Relaxed crystal structures

KCuO2 (Cmcm), relaxed in r2SCAN+U:
{"group": "Cmcm", "cell": {"a": 4.409, "b": 11.597, "c": 5.402}, "sites": [["K", "4c", 0, 0.3018, 0.25], ["Cu", "4c", 0, 0.0024, 0.25], ["O", "8f", 0, 0.1056, -0.0046]]}

NaCuO2 (C2/m), relaxed in r2SCAN+U:
{"group": "C2/m", "cell": {"a": 6.357, "b": 2.736, "c": 6.129, "beta": 121.67}, "sites": [["Na", "2d", 0, 0.5, 0.5], ["Cu", "2a", 0, 0, 0], ["O", "4i", 0.3385, 0, 0.7731]]}

LiCuO2 (C2/m), relaxed in r2SCAN+U:
{"group": "C2/m", "cell": {"a": 5.698, "b": 2.699, "c": 5.652, "beta": 121.53}, "sites": [["Li", "2d", 0, 0.5, 0.5], ["Cu", "2a", 0, 0, 0], ["O", "4i", 0.3232, 0, 0.749]]}

CuGeO3 (Pmma), relaxed in r2SCAN+U:
{"group": "Pmma", "cell": {"a": 8.473, "b": 2.949, "c": 4.831}, "sites": [["Cu", "2c", 0, 0, 0.5], ["Ge", "2f", 0.25, 0.5, 0.0752], ["O", "2e", 0.25, 0, 0.869], ["O", "4j", 0.0818, 0.5, 0.2832]]}

AgCuO2 (C2/m), relaxed in r2SCAN+U:
{"group": "C2/m", "cell": {"a": 6.167, "b": 2.792, "c": 5.883, "beta": 109.69}, "sites": [["Ag", "2d", 0, 0.5, 0.5], ["Cu", "2a", 0, 0, 0], ["O", "4i", 0.3625, 0, 0.7921]]}

NaCuO2 (Cmcm), relaxed in r2SCAN+U:
{"group": "Cmcm", "cell": {"a": 2.728, "b": 6.397, "c": 10.581}, "sites": [["Na", "4a", 0, 0, 0], ["Cu", "4c", 0, 0.2084, 0.25], ["O", "8f", 0, 0.7057, 0.1346]]}

RbCuO2 (Cmcm), relaxed in r2SCAN+U:
{"group": "Cmcm", "cell": {"a": 4.827, "b": 11.879, "c": 5.417}, "sites": [["Rb", "4c", 0, 0.3084, 0.25], ["Cu", "4c", 0, 0.002, 0.25], ["O", "8f", 0, 0.1028, -0.0039]]}

BaCu2O4 (P4/mnc), relaxed in r2SCAN+U:
{"group": "P4/mnc", "cell": {"a": 6.436, "c": 5.323}, "sites": [["Ba", "2a", 0, 0, 0], ["Cu", "4c", 0, 0.5, 0], ["O", "8g", 0.1362, 0.6362, 0.25]]}

BaCu2O4 (Fmmm), relaxed in r2SCAN+U:
{"group": "Fmmm", "cell": {"a": 7.063, "b": 11.606, "c": 5.348}, "sites": [["Ba", "4a", 0, 0, 0], ["Cu", "8e", 0.25, 0.25, 0], ["O", "16k", 0.25, 0.1437, 0.25]]}

SrCu2O4 (Fmmm), relaxed in r2SCAN+U:
{"group": "Fmmm", "cell": {"a": 6.581, "b": 11.157, "c": 5.302}, "sites": [["Sr", "4a", 0, 0, 0], ["Cu", "8e", 0.25, 0.25, 0], ["O", "16k", 0.25, 0.1387, 0.25]]}
